Relaxed structures: In0.8125Ga0.1875As/AlAs0.6875Sb0.3125 on In0.375Al0.625As(001)

Each layer is strained to the substrate's lattice, and an alloy is one quasirandom cell.

A superlattice of the two layers (Al24As42Ga5In19Sb6), relaxed in r2SCAN:
96
Lattice="8.235 0 0 0 8.235 0 0 0 36.0295" pbc="T T T"
Ga 4.116 4.154 0.741
In 4.141 8.203 0.697
In 8.231 4.138 0.775
In 8.2 8.21 0.763
As 2.165 4.128 2.21
As 6.068 4.213 2.269
As 2.081 8.233 2.283
As 6.138 8.127 2.386
In 2.11 2.089 3.831
In 6.132 2.089 3.823
Ga 6.124 6.131 3.835
In 2.092 6.154 3.844
As 8.129 6.16 5.272
As 0.003 2.059 5.355
As 4.206 6.083 5.4
As 4.123 2.15 5.488
Ga 4.136 4.134 6.923
In 8.222 4.132 6.919
In 4.132 8.214 6.938
In 8.215 8.208 6.924
As 2.16 4.132 8.397
As 6.079 4.118 8.419
As 6.167 0 8.545
As 2.064 8.228 8.522
In 2.106 2.103 10.083
In 6.138 2.1 10.08
In 2.105 6.138 10.078
In 6.136 6.137 10.076
As 8.226 2.071 11.632
As 8.233 6.16 11.606
As 4.125 6.084 11.743
As 4.139 2.156 11.768
Ga 4.149 4.137 13.238
In 8.201 4.131 13.224
In 8.21 8.217 13.211
In 4.136 8.222 13.255
As 2.152 4.121 14.649
As 2.042 0.005 14.791
As 6.085 4.206 14.79
As 6.185 8.134 14.883
In 2.078 2.117 16.307
In 6.16 2.077 16.339
In 2.07 6.125 16.305
Ga 6.158 6.147 16.34
As 8.155 6.127 17.823
As 0.017 2.103 17.918
As 4.191 6.146 17.851
As 4.102 2.086 17.951
Al 0.069 8.213 19.172
Al 4.043 8.212 19.205
Al 4.13 4.139 19.317
Al 8.22 4.137 19.314
As 2.051 8.206 20.642
As 2.059 4.144 20.697
As 6.173 4.128 20.741
Sb 6.18 8.227 20.717
Al 2.056 2.039 22.045
Al 2.064 6.195 22.101
Al 6.175 2.152 22.202
Al 6.169 6.085 22.231
As 0.045 2.054 23.508
As 4.069 2.054 23.513
As 0.04 6.184 23.536
As 4.076 6.183 23.576
Al 0.014 0.008 24.935
Al 0.11 4.112 24.874
Al 4 4.091 24.913
Al 4.104 0.03 24.97
As 2.04 0.025 26.368
As 6.198 0.037 26.353
As 2.033 4.09 26.375
Sb 6.193 4.096 26.384
Al 2.048 6.167 27.71
Al 1.967 2.065 27.811
Al 6.182 6.301 27.825
Al 6.29 1.952 27.924
As 0.051 2.049 29.386
Sb 4.088 2.054 29.37
Sb 0.041 6.187 29.393
Sb 4.074 6.173 29.377
Al 0.133 0.105 30.906
Al 0.012 4.016 30.911
Al 3.97 0.005 30.97
Al 4.116 4.104 31.007
As 6.204 4.087 32.35
Sb 6.175 0.018 32.386
As 2.038 4.087 32.373
As 2.045 0.029 32.474
Al 2.048 6.138 33.785
Al 6.187 6.055 33.834
Al 2.072 2.096 33.863
Al 6.162 2.17 33.89
As 8.229 2.073 35.214
As 4.108 6.057 35.19
As 0.01 6.157 35.164
As 4.123 2.179 35.281
